Relaxed crystal structures

CsSmW2O8 (C2/c), relaxed in r2SCAN:
{"group": "C2/c", "cell": {"a": 10.805, "b": 10.715, "c": 7.666, "beta": 130.29}, "sites": [["Cs", "4e", 0, 0.1959, 0.25], ["Sm", "4e", 0, 0.7727, 0.25], ["W", "8f", 0.1915, 0.4971, 0.7278], ["O", "8f", 0.0239, 0.3945, 0.9718], ["O", "8f", 0.1352, 0.0764, 0.7014], ["O", "8f", 0.1846, 0.4336, 0.4315], ["O", "8f", 0.2299, 0.1562, 0.1355]]}

La2W19O57 (P-1), relaxed in r2SCAN:
{"group": "P-1", "cell": {"a": 8.54, "b": 8.543, "c": 16.207, "alpha": 83.96, "beta": 77.85, "gamma": 66.44}, "sites": [["La", "2i", 0.4481, 0.3681, 0.7626], ["W", "1a", 0, 0, 0], ["W", "2i", 0.0483, 0.6355, 0.7343], ["W", "2i", 0.1021, 0.2667, 0.4746], ["W", "2i", 0.1524, 0.8991, 0.2085], ["W", "2i", 0.2052, 0.5325, 0.9494], ["W", "2i", 0.2607, 0.1533, 0.6818], ["W", "2i", 0.308, 0.7978, 0.4238], ["W", "2i", 0.3653, 0.4165, 0.1564], ["W", "2i", 0.4166, 0.0506, 0.8972], ["W", "2i", 0.4793, 0.6858, 0.628], ["O", "1c", 0, 0.5, 0], ["O", "1d", 0.5, 0, 0], ["O", "1g", 0, 0.5, 0.5], ["O", "2i", 0.0261, 0.3151, 0.3687], ["O", "2i", 0.0526, 0.1313, 0.7372], ["O", "2i", 0.0523, 0.1315, 0.2369], ["O", "2i", 0.079, 0.9476, 0.105], ["O", "2i", 0.1049, 0.7635, 0.9736], ["O", "2i", 0.1055, 0.7635, 0.4736], ["O", "2i", 0.1388, 0.5735, 0.8405], ["O", "2i", 0.1575, 0.3945, 0.2108], ["O", "2i", 0.1649, 0.394, 0.7111], ["O", "2i", 0.1838, 0.2098, 0.5792], ["O", "2i", 0.2097, 0.0268, 0.4478], ["O", "2i", 0.2104, 0.0263, 0.9474], ["O", "2i", 0.244, 0.8375, 0.314], ["O", "2i", 0.2673, 0.6511, 0.6862], ["O", "2i", 0.2703, 0.6572, 0.1852], ["O", "2i", 0.2887, 0.4743, 0.0528], ["O", "2i", 0.3152, 0.2896, 0.4214], ["O", "2i", 0.3197, 0.291, 0.9178], ["O", "2i", 0.3443, 0.1114, 0.7892], ["O", "2i", 0.3687, 0.9204, 0.6577], ["O", "2i", 0.3721, 0.9148, 0.1598], ["O", "2i", 0.3954, 0.7373, 0.5261], ["O", "2i", 0.4216, 0.5493, 0.8916], ["O", "2i", 0.4245, 0.5544, 0.391], ["O", "2i", 0.4491, 0.3746, 0.2626], ["O", "2i", 0.4732, 0.1873, 0.6349], ["O", "2i", 0.4734, 0.1843, 0.1313]]}

La2W19O57 (P-1), relaxed in r2SCAN+U:
{"group": "P-1", "cell": {"a": 8.545, "b": 8.547, "c": 16.221, "alpha": 83.96, "beta": 77.84, "gamma": 66.45}, "sites": [["La", "2i", 0.4481, 0.368, 0.7625], ["W", "1a", 0, 0, 0], ["W", "2i", 0.0479, 0.6357, 0.7345], ["W", "2i", 0.1023, 0.2672, 0.4743], ["W", "2i", 0.1521, 0.8992, 0.2082], ["W", "2i", 0.205, 0.5329, 0.9494], ["W", "2i", 0.2606, 0.1538, 0.6814], ["W", "2i", 0.3073, 0.7981, 0.4238], ["W", "2i", 0.3654, 0.4168, 0.1563], ["W", "2i", 0.4165, 0.0507, 0.8971], ["W", "2i", 0.4788, 0.686, 0.628], ["O", "1c", 0, 0.5, 0], ["O", "1d", 0.5, 0, 0], ["O", "1g", 0, 0.5, 0.5], ["O", "2i", 0.0258, 0.3156, 0.3685], ["O", "2i", 0.0526, 0.1315, 0.7372], ["O", "2i", 0.0522, 0.1316, 0.2369], ["O", "2i", 0.0793, 0.9472, 0.1052], ["O", "2i", 0.1052, 0.763, 0.9735], ["O", "2i", 0.1053, 0.7634, 0.4736], ["O", "2i", 0.1392, 0.5729, 0.8403], ["O", "2i", 0.1575, 0.3946, 0.2108], ["O", "2i", 0.1653, 0.3938, 0.7113], ["O", "2i", 0.1845, 0.2094, 0.5793], ["O", "2i", 0.2098, 0.0265, 0.4475], ["O", "2i", 0.2103, 0.0264, 0.9475], ["O", "2i", 0.2447, 0.8364, 0.3139], ["O", "2i", 0.2675, 0.6508, 0.6863], ["O", "2i", 0.2706, 0.6569, 0.1852], ["O", "2i", 0.2892, 0.4736, 0.0529], ["O", "2i", 0.3153, 0.2896, 0.4213], ["O", "2i", 0.3199, 0.2908, 0.9175], ["O", "2i", 0.3443, 0.1122, 0.7893], ["O", "2i", 0.3689, 0.92, 0.6581], ["O", "2i", 0.372, 0.9146, 0.16], ["O", "2i", 0.3955, 0.7369, 0.5261], ["O", "2i", 0.4216, 0.5491, 0.8915], ["O", "2i", 0.4248, 0.5544, 0.3907], ["O", "2i", 0.449, 0.3755, 0.2627], ["O", "2i", 0.4731, 0.1875, 0.635], ["O", "2i", 0.4738, 0.1839, 0.1317]]}
